Relaxed structures from a DFT study of these cases:
- a 2-atom Pd cluster on bare β-Mo2N(001)
- a single Pd adatom on bare β-Mo2N(001)
- a 3-atom Pd cluster on bare β-Mo2N(001)
- a 4-atom Pd cluster on bare β-Mo2N(001)
- a 5-atom Pd cluster on bare β-Mo2N(001)
- a 6-atom Pd cluster on bare β-Mo2N(001)

They can include metastable forms and reference structures, such as a clean host or a free molecule. Learned potentials proposed many of the starting structures, and made any amorphous part.

A slab (Mo64N32Pd4), relaxed in RPBE with the first 48 atoms held:
100
Lattice="12.0144 0 0 0 12.0144 0 0 0 24.9" pbc="T T F"
Mo 3.004 0 2
Mo 9.011 0 2
Mo 0 3.004 2
Mo 6.007 3.004 2
Mo 3.004 6.007 2
Mo 9.011 6.007 2
Mo 0 9.011 2
Mo 6.007 9.011 2
N 4.505 1.502 2.11
N 10.513 1.502 2.11
N 1.502 4.505 2.11
N 7.509 4.505 2.11
N 4.505 7.509 2.11
N 10.513 7.509 2.11
N 1.502 10.513 2.11
N 7.509 10.513 2.11
Mo 0 0 2.221
Mo 6.007 0 2.221
Mo 3.004 3.004 2.221
Mo 9.011 3.004 2.221
Mo 0 6.007 2.221
Mo 6.007 6.007 2.221
Mo 3.004 9.011 2.221
Mo 9.011 9.011 2.221
Mo 1.502 1.502 3.975
Mo 7.509 1.502 3.975
Mo 4.505 4.505 3.975
Mo 10.513 4.505 3.975
Mo 1.502 7.509 3.975
Mo 7.509 7.509 3.975
Mo 4.505 10.513 3.975
Mo 10.513 10.513 3.975
N 3.004 0 4.085
N 9.011 0 4.085
N 0 3.004 4.085
N 6.007 3.004 4.085
N 3.004 6.007 4.085
N 9.011 6.007 4.085
N 0 9.011 4.085
N 6.007 9.011 4.085
Mo 4.505 1.502 4.196
Mo 10.513 1.502 4.196
Mo 1.502 4.505 4.196
Mo 7.509 4.505 4.196
Mo 4.505 7.509 4.196
Mo 10.513 7.509 4.196
Mo 1.502 10.513 4.196
Mo 7.509 10.513 4.196
N 1.505 1.5 6.117
N 7.515 1.505 6.135
N 4.498 4.502 6.132
N 10.511 4.509 6.117
N 1.499 7.502 6.132
N 7.505 7.516 6.135
N 4.513 10.509 6.135
N 10.516 10.519 6.135
Mo 0.012 0.002 6.194
Mo 9.012 3.016 6.194
Mo 6.02 0.001 6.26
Mo 0.014 3.017 6.319
Mo 2.988 2.995 6.261
Mo 3.026 6.03 6.347
Mo 5.995 6.008 6.252
Mo 9.002 6.019 6.347
Mo 12.005 5.992 6.261
Mo 3.004 8.998 6.251
Mo 9.012 9.024 6.26
Mo 3.015 12.006 6.347
Mo 6.011 3.009 6.363
Mo 0.005 9.015 6.363
Mo 6.014 9.017 6.361
Mo 8.992 11.995 6.353
Mo 4.493 1.505 8.056
Mo 10.527 1.517 8.087
Mo 1.475 4.479 8.113
Mo 4.517 4.53 8.143
Mo 7.501 4.528 8.06
Mo 1.526 7.52 8.143
Mo 4.507 7.51 8.063
Mo 7.519 7.497 8.14
Mo 10.516 7.497 8.056
Mo 1.524 10.504 8.059
Mo 4.494 10.522 8.14
Mo 7.513 10.516 8.062
Mo 7.452 1.456 8.168
Mo 1.489 1.568 8.16
Mo 10.579 4.491 8.161
Mo 10.467 10.455 8.169
N 8.941 3.079 8.367
N 0.077 11.944 8.367
N 3.053 3.02 8.463
N 5.995 6.035 8.491
N 0.016 6.056 8.464
N 3.031 8.998 8.491
N 8.988 8.987 8.498
N 5.984 11.992 8.497
Pd 11.969 2.956 9.978
Pd 11.14 0.167 10.289
Pd 9.18 2.132 10.29
Pd 10.929 1.917 12.263

A slab (Mo64N32Pd5), relaxed in PBEsol with the first 48 atoms held:
101
Lattice="12.0144 0 0 0 12.0144 0 0 0 24.9" pbc="T T F"
Mo 3.004 0 2
Mo 9.011 0 2
Mo 0 3.004 2
Mo 6.007 3.004 2
Mo 3.004 6.007 2
Mo 9.011 6.007 2
Mo 0 9.011 2
Mo 6.007 9.011 2
N 4.505 1.502 2.11
N 10.513 1.502 2.11
N 1.502 4.505 2.11
N 7.509 4.505 2.11
N 4.505 7.509 2.11
N 10.513 7.509 2.11
N 1.502 10.513 2.11
N 7.509 10.513 2.11
Mo 0 0 2.221
Mo 6.007 0 2.221
Mo 3.004 3.004 2.221
Mo 9.011 3.004 2.221
Mo 0 6.007 2.221
Mo 6.007 6.007 2.221
Mo 3.004 9.011 2.221
Mo 9.011 9.011 2.221
Mo 1.502 1.502 3.975
Mo 7.509 1.502 3.975
Mo 4.505 4.505 3.975
Mo 10.513 4.505 3.975
Mo 1.502 7.509 3.975
Mo 7.509 7.509 3.975
Mo 4.505 10.513 3.975
Mo 10.513 10.513 3.975
N 3.004 0 4.085
N 9.011 0 4.085
N 0 3.004 4.085
N 6.007 3.004 4.085
N 3.004 6.007 4.085
N 9.011 6.007 4.085
N 0 9.011 4.085
N 6.007 9.011 4.085
Mo 4.505 1.502 4.196
Mo 10.513 1.502 4.196
Mo 1.502 4.505 4.196
Mo 7.509 4.505 4.196
Mo 4.505 7.509 4.196
Mo 10.513 7.509 4.196
Mo 1.502 10.513 4.196
Mo 7.509 10.513 4.196
Mo 9.02 2.995 5.994
Mo 5.999 6.016 5.998
N 1.512 1.498 6.06
N 7.517 1.501 6.069
N 4.504 4.513 6.069
N 10.514 4.497 6.069
N 1.491 7.512 6.06
N 7.501 7.51 6.069
Mo 2.986 9.029 6.147
N 4.502 10.523 6.06
N 10.516 10.502 6.06
Mo 0.018 11.996 6.148
Mo 6.012 0.016 6.177
Mo 3.02 3.009 6.177
Mo 5.976 2.972 6.237
Mo 9.042 6.038 6.236
Mo 11.998 6.002 6.177
Mo 9.005 8.995 6.177
Mo 0.007 2.998 6.264
Mo 2.998 6.013 6.264
Mo 0.027 9.038 6.264
Mo 6.001 9.017 6.264
Mo 2.976 11.988 6.265
Mo 9.017 12.008 6.264
Mo 10.52 1.494 7.927
Mo 1.502 4.505 7.945
Mo 4.496 7.518 7.926
Mo 7.509 10.512 7.945
Mo 1.482 1.496 8.029
Mo 4.549 1.546 8.004
N 9.084 2.931 8.035
Mo 7.51 4.505 8.04
N 5.931 6.084 8.04
Mo 1.52 7.515 8.029
Mo 10.469 7.465 8.004
Mo 1.501 10.513 7.958
Mo 4.5 10.494 8.029
Mo 10.518 10.532 8.029
Mo 7.404 1.489 8.072
Mo 4.495 4.401 8.072
Mo 10.525 4.611 8.072
Mo 7.614 7.519 8.071
N 2.949 2.977 8.333
N 0.055 6.034 8.334
N 2.979 9.035 8.325
N 9.037 9.065 8.333
N 0.023 11.992 8.325
N 5.981 11.96 8.334
Pd 6.065 3.058 9.824
Pd 8.957 5.949 9.824
Pd 8.842 3.173 10.033
Pd 6.183 5.832 10.035
Pd 7.513 4.502 11.736

A slab (Mo64N32Pd5), relaxed in PBEsol with the first 48 atoms held:
101
Lattice="12.0144 0 0 0 12.0144 0 0 0 24.9" pbc="T T F"
Mo 3.004 0 2
Mo 9.011 0 2
Mo 0 3.004 2
Mo 6.007 3.004 2
Mo 3.004 6.007 2
Mo 9.011 6.007 2
Mo 0 9.011 2
Mo 6.007 9.011 2
N 4.505 1.502 2.11
N 10.513 1.502 2.11
N 1.502 4.505 2.11
N 7.509 4.505 2.11
N 4.505 7.509 2.11
N 10.513 7.509 2.11
N 1.502 10.513 2.11
N 7.509 10.513 2.11
Mo 0 0 2.221
Mo 6.007 0 2.221
Mo 3.004 3.004 2.221
Mo 9.011 3.004 2.221
Mo 0 6.007 2.221
Mo 6.007 6.007 2.221
Mo 3.004 9.011 2.221
Mo 9.011 9.011 2.221
Mo 1.502 1.502 3.975
Mo 7.509 1.502 3.975
Mo 4.505 4.505 3.975
Mo 10.513 4.505 3.975
Mo 1.502 7.509 3.975
Mo 7.509 7.509 3.975
Mo 4.505 10.513 3.975
Mo 10.513 10.513 3.975
N 3.004 0 4.085
N 9.011 0 4.085
N 0 3.004 4.085
N 6.007 3.004 4.085
N 3.004 6.007 4.085
N 9.011 6.007 4.085
N 0 9.011 4.085
N 6.007 9.011 4.085
Mo 4.505 1.502 4.196
Mo 10.513 1.502 4.196
Mo 1.502 4.505 4.196
Mo 7.509 4.505 4.196
Mo 4.505 7.509 4.196
Mo 10.513 7.509 4.196
Mo 1.502 10.513 4.196
Mo 7.509 10.513 4.196
Mo 6.007 6.007 5.958
Mo 0 0 6.139
N 1.503 1.503 6.058
N 7.518 1.495 6.066
N 4.507 4.506 6.074
N 10.519 4.496 6.066
N 1.495 7.518 6.066
N 7.508 7.508 6.073
N 4.496 10.519 6.066
N 10.511 10.511 6.058
Mo 6.007 0 6.151
Mo 3.011 3.011 6.172
Mo 5.974 2.963 6.225
Mo 9.043 2.971 6.167
Mo 0 6.007 6.151
Mo 2.963 5.974 6.225
Mo 9.052 6.041 6.224
Mo 2.972 9.043 6.167
Mo 9.004 9.003 6.172
Mo 6.041 9.052 6.224
Mo 9.03 0.015 6.264
Mo 12 2.985 6.264
Mo 0.015 9.03 6.264
Mo 2.985 12 6.264
Mo 1.487 1.487 8.024
Mo 10.523 1.492 7.951
Mo 4.576 1.56 7.989
Mo 7.526 4.489 7.973
Mo 1.56 4.576 7.989
N 6.007 6.007 7.958
Mo 10.454 7.438 7.989
Mo 4.489 7.526 7.973
Mo 1.492 10.522 7.951
Mo 7.438 10.454 7.989
Mo 10.527 10.527 8.023
Mo 7.454 1.598 8.056
Mo 4.401 4.401 8.083
Mo 10.416 4.56 8.056
Mo 1.598 7.454 8.056
Mo 7.613 7.613 8.083
Mo 4.56 10.416 8.056
N 0 0 8.33
N 6.007 0 8.266
N 2.931 2.931 8.328
N 9.068 2.947 8.307
N 0 6.007 8.266
N 2.947 9.068 8.307
N 9.083 9.083 8.328
Pd 6.038 3.221 9.8
Pd 3.221 6.038 9.8
Pd 8.794 5.977 9.8
Pd 5.977 8.794 9.8
Pd 6.008 6.007 10.057

A slab (Mo64N32Pd5), relaxed in PBEsol with the first 48 atoms held:
101
Lattice="12.0144 0 0 0 12.0144 0 0 0 24.9" pbc="T T F"
Mo 3.004 0 2
Mo 9.011 0 2
Mo 0 3.004 2
Mo 6.007 3.004 2
Mo 3.004 6.007 2
Mo 9.011 6.007 2
Mo 0 9.011 2
Mo 6.007 9.011 2
N 4.505 1.502 2.11
N 10.513 1.502 2.11
N 1.502 4.505 2.11
N 7.509 4.505 2.11
N 4.505 7.509 2.11
N 10.513 7.509 2.11
N 1.502 10.513 2.11
N 7.509 10.513 2.11
Mo 0 0 2.221
Mo 6.007 0 2.221
Mo 3.004 3.004 2.221
Mo 9.011 3.004 2.221
Mo 0 6.007 2.221
Mo 6.007 6.007 2.221
Mo 3.004 9.011 2.221
Mo 9.011 9.011 2.221
Mo 1.502 1.502 3.975
Mo 7.509 1.502 3.975
Mo 4.505 4.505 3.975
Mo 10.513 4.505 3.975
Mo 1.502 7.509 3.975
Mo 7.509 7.509 3.975
Mo 4.505 10.513 3.975
Mo 10.513 10.513 3.975
N 3.004 0 4.085
N 9.011 0 4.085
N 0 3.004 4.085
N 6.007 3.004 4.085
N 3.004 6.007 4.085
N 9.011 6.007 4.085
N 0 9.011 4.085
N 6.007 9.011 4.085
Mo 4.505 1.502 4.196
Mo 10.513 1.502 4.196
Mo 1.502 4.505 4.196
Mo 7.509 4.505 4.196
Mo 4.505 7.509 4.196
Mo 10.513 7.509 4.196
Mo 1.502 10.513 4.196
Mo 7.509 10.513 4.196
Mo 9.014 3 6.01
Mo 6.001 6.013 6
N 1.513 1.499 6.064
N 7.516 1.501 6.071
N 4.504 4.513 6.07
N 10.514 4.498 6.071
N 1.491 7.511 6.064
N 7.502 7.51 6.07
N 4.503 10.523 6.064
N 10.515 10.502 6.064
Mo 6.015 0.018 6.18
Mo 3.021 3.011 6.18
Mo 5.981 2.978 6.236
Mo 9.037 6.033 6.236
Mo 11.997 6 6.18
Mo 2.987 9.027 6.15
Mo 9.004 8.993 6.18
Mo 0.018 11.996 6.151
Mo 0.009 2.997 6.265
Mo 2.996 6.015 6.265
Mo 0.022 9.032 6.263
Mo 6 9.018 6.265
Mo 2.983 11.992 6.264
Mo 9.018 12.005 6.265
Mo 10.53 1.485 7.923
Mo 1.5 4.503 7.943
Mo 4.494 7.52 7.924
Mo 7.511 10.514 7.943
Mo 1.488 1.494 8.031
Mo 4.548 1.543 7.997
Mo 7.504 4.51 8.048
N 5.928 6.087 8.046
Mo 1.518 7.516 8.031
Mo 10.472 7.467 7.996
Mo 1.504 10.511 7.956
Mo 4.499 10.497 8.031
Mo 10.521 10.527 8.031
Mo 7.405 1.49 8.072
N 9.101 2.913 8.056
Mo 4.492 4.4 8.072
Mo 10.525 4.61 8.072
Mo 7.614 7.523 8.071
N 2.95 2.977 8.337
N 0.054 6.034 8.337
N 2.981 9.034 8.33
N 9.038 9.065 8.337
N 0.029 11.986 8.332
N 5.981 11.96 8.338
Pd 6.055 3.058 9.832
Pd 8.956 5.96 9.832
Pd 8.821 3.193 10.041
Pd 6.183 5.832 10.042
Pd 7.503 4.511 11.754

A slab (Mo64N32Pd5, net moment 0.4 μB), relaxed in r2SCAN+rVV10 with the first 48 atoms held:
101
Lattice="12.0144 0 0 0 12.0144 0 0 0 24.9" pbc="T T F"
Mo 3.004 0 2
Mo 9.011 0 2
Mo 0 3.004 2
Mo 6.007 3.004 2
Mo 3.004 6.007 2
Mo 9.011 6.007 2
Mo 0 9.011 2
Mo 6.007 9.011 2
N 4.505 1.502 2.11
N 10.513 1.502 2.11
N 1.502 4.505 2.11
N 7.509 4.505 2.11
N 4.505 7.509 2.11
N 10.513 7.509 2.11
N 1.502 10.513 2.11
N 7.509 10.513 2.11
Mo 0 0 2.221
Mo 6.007 0 2.221
Mo 3.004 3.004 2.221
Mo 9.011 3.004 2.221
Mo 0 6.007 2.221
Mo 6.007 6.007 2.221
Mo 3.004 9.011 2.221
Mo 9.011 9.011 2.221
Mo 1.502 1.502 3.975
Mo 7.509 1.502 3.975
Mo 4.505 4.505 3.975
Mo 10.513 4.505 3.975
Mo 1.502 7.509 3.975
Mo 7.509 7.509 3.975
Mo 4.505 10.513 3.975
Mo 10.513 10.513 3.975
N 3.004 0 4.085
N 9.011 0 4.085
N 0 3.004 4.085
N 6.007 3.004 4.085
N 3.004 6.007 4.085
N 9.011 6.007 4.085
N 0 9.011 4.085
N 6.007 9.011 4.085
Mo 4.505 1.502 4.196
Mo 10.513 1.502 4.196
Mo 1.502 4.505 4.196
Mo 7.509 4.505 4.196
Mo 4.505 7.509 4.196
Mo 10.513 7.509 4.196
Mo 1.502 10.513 4.196
Mo 7.509 10.513 4.196
Mo 6.006 6.006 5.944
N 1.506 1.506 6.076
N 7.516 1.496 6.081
N 4.51 4.51 6.093
N 10.515 4.495 6.08
N 1.496 7.516 6.081
N 7.502 7.501 6.092
N 4.495 10.515 6.08
N 10.506 10.506 6.076
Mo 0 0 6.158
Mo 6.007 -0.001 6.157
Mo 3.014 3.014 6.195
Mo 9.044 2.97 6.195
Mo -0.001 6.007 6.157
Mo 2.97 9.044 6.195
Mo 9 8.999 6.194
Mo 9.031 0.017 6.296
Mo 5.962 2.954 6.253
Mo 11.996 2.981 6.297
Mo 2.954 5.963 6.253
Mo 9.058 6.05 6.253
Mo 0.017 9.031 6.296
Mo 6.05 9.058 6.253
Mo 2.981 11.996 6.297
Mo 10.522 1.493 7.975
Mo 4.581 1.561 8.008
Mo 7.512 4.501 7.992
Mo 1.562 4.581 8.008
N 6.007 6.006 7.961
Mo 10.454 7.434 8.009
Mo 4.501 7.511 7.992
Mo 1.494 10.521 7.975
Mo 7.434 10.453 8.009
Mo 1.481 1.481 8.055
Mo 7.452 1.619 8.085
Mo 4.383 4.383 8.115
Mo 10.396 4.563 8.084
Mo 1.619 7.452 8.085
Mo 7.632 7.632 8.114
Mo 4.563 10.396 8.085
Mo 10.534 10.534 8.054
N 6.008 0 8.285
N 0 6.007 8.284
N 0 0 8.382
N 2.912 2.912 8.383
N 9.069 2.946 8.359
N 2.946 9.069 8.359
N 9.102 9.102 8.381
Pd 6.036 3.228 9.858
Pd 3.226 6.035 9.858
Pd 8.786 5.979 9.856
Pd 5.98 8.787 9.856
Pd 6.005 6.008 10.132

A slab (Mo64N32Pd5), relaxed in RPBE with the first 48 atoms held:
101
Lattice="12.0144 0 0 0 12.0144 0 0 0 24.9" pbc="T T F"
Mo 3.004 0 2
Mo 9.011 0 2
Mo 0 3.004 2
Mo 6.007 3.004 2
Mo 3.004 6.007 2
Mo 9.011 6.007 2
Mo 0 9.011 2
Mo 6.007 9.011 2
N 4.505 1.502 2.11
N 10.513 1.502 2.11
N 1.502 4.505 2.11
N 7.509 4.505 2.11
N 4.505 7.509 2.11
N 10.513 7.509 2.11
N 1.502 10.513 2.11
N 7.509 10.513 2.11
Mo 0 0 2.221
Mo 6.007 0 2.221
Mo 3.004 3.004 2.221
Mo 9.011 3.004 2.221
Mo 0 6.007 2.221
Mo 6.007 6.007 2.221
Mo 3.004 9.011 2.221
Mo 9.011 9.011 2.221
Mo 1.502 1.502 3.975
Mo 7.509 1.502 3.975
Mo 4.505 4.505 3.975
Mo 10.513 4.505 3.975
Mo 1.502 7.509 3.975
Mo 7.509 7.509 3.975
Mo 4.505 10.513 3.975
Mo 10.513 10.513 3.975
N 3.004 0 4.085
N 9.011 0 4.085
N 0 3.004 4.085
N 6.007 3.004 4.085
N 3.004 6.007 4.085
N 9.011 6.007 4.085
N 0 9.011 4.085
N 6.007 9.011 4.085
Mo 4.505 1.502 4.196
Mo 10.513 1.502 4.196
Mo 1.502 4.505 4.196
Mo 7.509 4.505 4.196
Mo 4.505 7.509 4.196
Mo 10.513 7.509 4.196
Mo 1.502 10.513 4.196
Mo 7.509 10.513 4.196
Mo 6.007 6.007 6.039
N 1.506 1.506 6.124
N 7.516 1.498 6.13
N 4.507 4.508 6.138
N 10.517 4.498 6.129
N 1.498 7.516 6.129
N 7.507 7.507 6.138
N 4.498 10.517 6.13
N 10.509 10.509 6.124
Mo 0 0 6.226
Mo 6.007 0 6.248
Mo 0 6.007 6.248
Mo 9.032 0.015 6.345
Mo 3.017 3.017 6.265
Mo 5.982 2.968 6.306
Mo 9.027 2.988 6.261
Mo 11.999 2.983 6.345
Mo 2.967 5.982 6.306
Mo 9.047 6.033 6.306
Mo 0.015 9.032 6.345
Mo 2.987 9.027 6.261
Mo 6.033 9.048 6.306
Mo 8.997 8.997 6.265
Mo 2.982 11.999 6.345
Mo 1.482 1.482 8.127
Mo 10.519 1.495 8.064
Mo 4.567 1.556 8.104
Mo 7.513 4.502 8.116
Mo 1.556 4.567 8.104
N 6.007 6.007 8.08
Mo 10.459 7.447 8.104
Mo 4.502 7.513 8.116
Mo 1.495 10.519 8.064
Mo 7.447 10.458 8.104
Mo 10.532 10.533 8.127
Mo 7.454 1.588 8.161
Mo 4.411 4.411 8.195
Mo 10.427 4.561 8.161
Mo 1.588 7.454 8.161
Mo 7.603 7.603 8.195
Mo 4.56 10.427 8.161
N 6.007 0 8.415
N 0 6.007 8.415
N 0 0 8.492
N 2.928 2.928 8.474
N 9.068 2.947 8.453
N 2.947 9.068 8.453
N 9.086 9.086 8.474
Pd 6.015 3.16 10.012
Pd 3.16 6.016 10.013
Pd 8.855 6 10.012
Pd 6 8.854 10.012
Pd 6.007 6.006 10.315

A slab (Mo64N32Pd5, net moment 0.3 μB), relaxed in r2SCAN+rVV10 with the first 48 atoms held:
101
Lattice="12.0144 0 0 0 12.0144 0 0 0 24.9" pbc="T T F"
Mo 3.004 0 2
Mo 9.011 0 2
Mo 0 3.004 2
Mo 6.007 3.004 2
Mo 3.004 6.007 2
Mo 9.011 6.007 2
Mo 0 9.011 2
Mo 6.007 9.011 2
N 4.505 1.502 2.11
N 10.513 1.502 2.11
N 1.502 4.505 2.11
N 7.509 4.505 2.11
N 4.505 7.509 2.11
N 10.513 7.509 2.11
N 1.502 10.513 2.11
N 7.509 10.513 2.11
Mo 0 0 2.221
Mo 6.007 0 2.221
Mo 3.004 3.004 2.221
Mo 9.011 3.004 2.221
Mo 0 6.007 2.221
Mo 6.007 6.007 2.221
Mo 3.004 9.011 2.221
Mo 9.011 9.011 2.221
Mo 1.502 1.502 3.975
Mo 7.509 1.502 3.975
Mo 4.505 4.505 3.975
Mo 10.513 4.505 3.975
Mo 1.502 7.509 3.975
Mo 7.509 7.509 3.975
Mo 4.505 10.513 3.975
Mo 10.513 10.513 3.975
N 3.004 0 4.085
N 9.011 0 4.085
N 0 3.004 4.085
N 6.007 3.004 4.085
N 3.004 6.007 4.085
N 9.011 6.007 4.085
N 0 9.011 4.085
N 6.007 9.011 4.085
Mo 4.505 1.502 4.196
Mo 10.513 1.502 4.196
Mo 1.502 4.505 4.196
Mo 7.509 4.505 4.196
Mo 4.505 7.509 4.196
Mo 10.513 7.509 4.196
Mo 1.502 10.513 4.196
Mo 7.509 10.513 4.196
Mo 9.015 2.999 5.994
Mo 6.001 6.013 5.988
N 1.515 1.5 6.083
N 7.52 1.503 6.088
N 4.506 4.517 6.088
N 10.509 4.491 6.089
N 1.486 7.507 6.083
N 7.495 7.505 6.088
N 4.504 10.526 6.083
N 10.511 10.496 6.083
Mo 6.017 0.026 6.204
Mo 3.029 3.013 6.204
Mo 11.988 5.998 6.203
Mo 2.985 9.029 6.176
Mo 9.002 8.985 6.203
Mo 0.02 11.995 6.176
Mo 0.004 2.99 6.298
Mo 5.981 2.977 6.267
Mo 2.998 6.019 6.297
Mo 9.036 6.032 6.267
Mo 0.024 9.034 6.298
Mo 5.993 9.014 6.297
Mo 2.978 11.988 6.298
Mo 9.022 12.008 6.297
Mo 10.52 1.492 7.942
Mo 4.498 7.514 7.943
Mo 4.541 1.536 8.014
Mo 1.5 4.504 7.958
Mo 10.477 7.472 8.015
Mo 1.502 10.511 7.981
Mo 7.508 10.513 7.958
Mo 1.477 1.491 8.064
Mo 7.384 1.484 8.102
N 9.093 2.919 8.058
Mo 4.487 4.38 8.102
Mo 7.504 4.507 8.08
Mo 10.53 4.631 8.102
N 5.929 6.083 8.053
Mo 1.527 7.518 8.064
Mo 7.635 7.527 8.101
Mo 4.495 10.487 8.064
Mo 10.522 10.537 8.064
N 2.938 2.966 8.389
N 0.066 6.044 8.388
N 2.98 9.034 8.384
N 9.048 9.077 8.388
N 5.969 11.948 8.389
N 0.026 11.988 8.385
Pd 6.04 3.04 9.886
Pd 8.974 5.974 9.885
Pd 8.815 3.2 10.081
Pd 6.195 5.818 10.082
Pd 7.507 4.509 11.826

A slab (Mo64N32Pd5), relaxed in RPBE with the first 48 atoms held:
101
Lattice="12.0144 0 0 0 12.0144 0 0 0 24.9" pbc="T T F"
Mo 3.004 0 2
Mo 9.011 0 2
Mo 0 3.004 2
Mo 6.007 3.004 2
Mo 3.004 6.007 2
Mo 9.011 6.007 2
Mo 0 9.011 2
Mo 6.007 9.011 2
N 4.505 1.502 2.11
N 10.513 1.502 2.11
N 1.502 4.505 2.11
N 7.509 4.505 2.11
N 4.505 7.509 2.11
N 10.513 7.509 2.11
N 1.502 10.513 2.11
N 7.509 10.513 2.11
Mo 0 0 2.221
Mo 6.007 0 2.221
Mo 3.004 3.004 2.221
Mo 9.011 3.004 2.221
Mo 0 6.007 2.221
Mo 6.007 6.007 2.221
Mo 3.004 9.011 2.221
Mo 9.011 9.011 2.221
Mo 1.502 1.502 3.975
Mo 7.509 1.502 3.975
Mo 4.505 4.505 3.975
Mo 10.513 4.505 3.975
Mo 1.502 7.509 3.975
Mo 7.509 7.509 3.975
Mo 4.505 10.513 3.975
Mo 10.513 10.513 3.975
N 3.004 0 4.085
N 9.011 0 4.085
N 0 3.004 4.085
N 6.007 3.004 4.085
N 3.004 6.007 4.085
N 9.011 6.007 4.085
N 0 9.011 4.085
N 6.007 9.011 4.085
Mo 4.505 1.502 4.196
Mo 10.513 1.502 4.196
Mo 1.502 4.505 4.196
Mo 7.509 4.505 4.196
Mo 4.505 7.509 4.196
Mo 10.513 7.509 4.196
Mo 1.502 10.513 4.196
Mo 7.509 10.513 4.196
N 1.513 1.501 6.133
N 7.515 1.501 6.13
Mo 9.011 3.003 6.117
N 4.504 4.512 6.129
N 10.514 4.5 6.13
Mo 6.006 6.009 6.107
N 1.49 7.51 6.132
N 7.503 7.511 6.128
N 4.505 10.524 6.132
N 10.513 10.502 6.133
Mo 2.99 9.025 6.242
Mo 0.016 11.999 6.243
Mo 6.017 0.022 6.268
Mo 3.026 3.013 6.268
Mo 5.989 2.986 6.32
Mo 9.029 6.025 6.32
Mo 11.992 5.998 6.269
Mo 0.023 9.034 6.347
Mo 9.002 8.988 6.268
Mo 2.981 11.992 6.347
Mo 0.005 2.994 6.351
Mo 2.999 6.018 6.351
Mo 5.996 9.015 6.351
Mo 9.021 12.01 6.351
Mo 10.527 1.487 8.048
Mo 4.495 7.519 8.048
Mo 1.482 1.492 8.137
Mo 4.541 1.536 8.11
Mo 1.501 4.505 8.056
Mo 1.521 7.52 8.137
Mo 10.478 7.473 8.11
Mo 1.503 10.512 8.074
Mo 4.495 10.493 8.137
Mo 7.509 10.514 8.055
Mo 10.524 10.533 8.137
Mo 7.404 1.502 8.175
N 9.093 2.923 8.226
Mo 4.501 4.401 8.175
Mo 7.507 4.506 8.227
Mo 10.513 4.611 8.175
N 5.934 6.081 8.215
Mo 7.614 7.514 8.174
N 2.948 2.977 8.482
N 0.056 6.034 8.482
N 2.982 9.033 8.49
N 9.039 9.068 8.482
N 0.026 11.989 8.492
N 5.981 11.959 8.482
Pd 6.015 3.022 10.046
Pd 8.991 5.997 10.047
Pd 8.842 3.169 10.284
Pd 6.155 5.855 10.281
Pd 7.501 4.514 12.07

A slab (Mo64N32Pd6), relaxed in PBEsol with the first 48 atoms held:
102
Lattice="12.0144 0 0 0 12.0144 0 0 0 24.9" pbc="T T F"
Mo 3.004 0 2
Mo 9.011 0 2
Mo 0 3.004 2
Mo 6.007 3.004 2
Mo 3.004 6.007 2
Mo 9.011 6.007 2
Mo 0 9.011 2
Mo 6.007 9.011 2
N 4.505 1.502 2.11
N 10.513 1.502 2.11
N 1.502 4.505 2.11
N 7.509 4.505 2.11
N 4.505 7.509 2.11
N 10.513 7.509 2.11
N 1.502 10.513 2.11
N 7.509 10.513 2.11
Mo 0 0 2.221
Mo 6.007 0 2.221
Mo 3.004 3.004 2.221
Mo 9.011 3.004 2.221
Mo 0 6.007 2.221
Mo 6.007 6.007 2.221
Mo 3.004 9.011 2.221
Mo 9.011 9.011 2.221
Mo 1.502 1.502 3.975
Mo 7.509 1.502 3.975
Mo 4.505 4.505 3.975
Mo 10.513 4.505 3.975
Mo 1.502 7.509 3.975
Mo 7.509 7.509 3.975
Mo 4.505 10.513 3.975
Mo 10.513 10.513 3.975
N 3.004 0 4.085
N 9.011 0 4.085
N 0 3.004 4.085
N 6.007 3.004 4.085
N 3.004 6.007 4.085
N 9.011 6.007 4.085
N 0 9.011 4.085
N 6.007 9.011 4.085
Mo 4.505 1.502 4.196
Mo 10.513 1.502 4.196
Mo 1.502 4.505 4.196
Mo 7.509 4.505 4.196
Mo 4.505 7.509 4.196
Mo 10.513 7.509 4.196
Mo 1.502 10.513 4.196
Mo 7.509 10.513 4.196
Mo 0.009 5.998 6.032
Mo 8.996 9.014 5.953
Mo 5.988 0.028 6.145
N 1.506 1.493 6.059
N 7.505 1.51 6.071
Mo 3.024 2.988 6.145
N 4.515 4.506 6.058
N 10.521 4.504 6.067
N 1.508 7.495 6.071
N 7.505 7.515 6.064
N 4.495 10.514 6.057
N 10.511 10.505 6.076
Mo 9.016 0.012 6.238
Mo 9.017 3.014 6.179
Mo 6.019 6.02 6.177
Mo 8.976 5.975 6.237
Mo 0.035 9.033 6.226
Mo 2.992 8.999 6.177
Mo 12.011 12.004 6.172
Mo 3.037 0.027 6.263
Mo 0.025 3.016 6.259
Mo 5.981 2.979 6.26
Mo 3.014 6.003 6.266
Mo 5.967 8.982 6.25
Mo 1.52 4.478 7.932
Mo 1.519 1.53 8.027
Mo 4.516 1.498 7.958
Mo 10.459 1.452 7.992
Mo 4.5 4.491 8.027
Mo 7.554 4.549 8.009
Mo 4.504 7.512 7.953
Mo 10.507 7.526 8.026
N 8.985 9.04 7.97
Mo 1.444 10.459 8.002
Mo 4.542 10.499 8.025
Mo 7.532 10.539 7.955
Mo 7.555 1.427 8.063
Mo 10.415 4.529 8.069
N 0.106 5.904 8.083
Mo 7.488 7.411 8.072
Mo 1.494 7.619 8.075
Mo 10.625 10.61 8.086
N 5.972 0.016 8.302
N 0.076 0.075 8.325
N 3.044 2.979 8.329
N 8.987 2.983 8.312
N 5.95 5.983 8.336
N 3.056 9.036 8.332
Pd 9.047 6.14 9.832
Pd 11.913 8.995 9.82
Pd 8.997 11.815 9.786
Pd 9.108 8.979 10.025
Pd 11.806 6.241 10.053
Pd 10.452 7.606 11.712
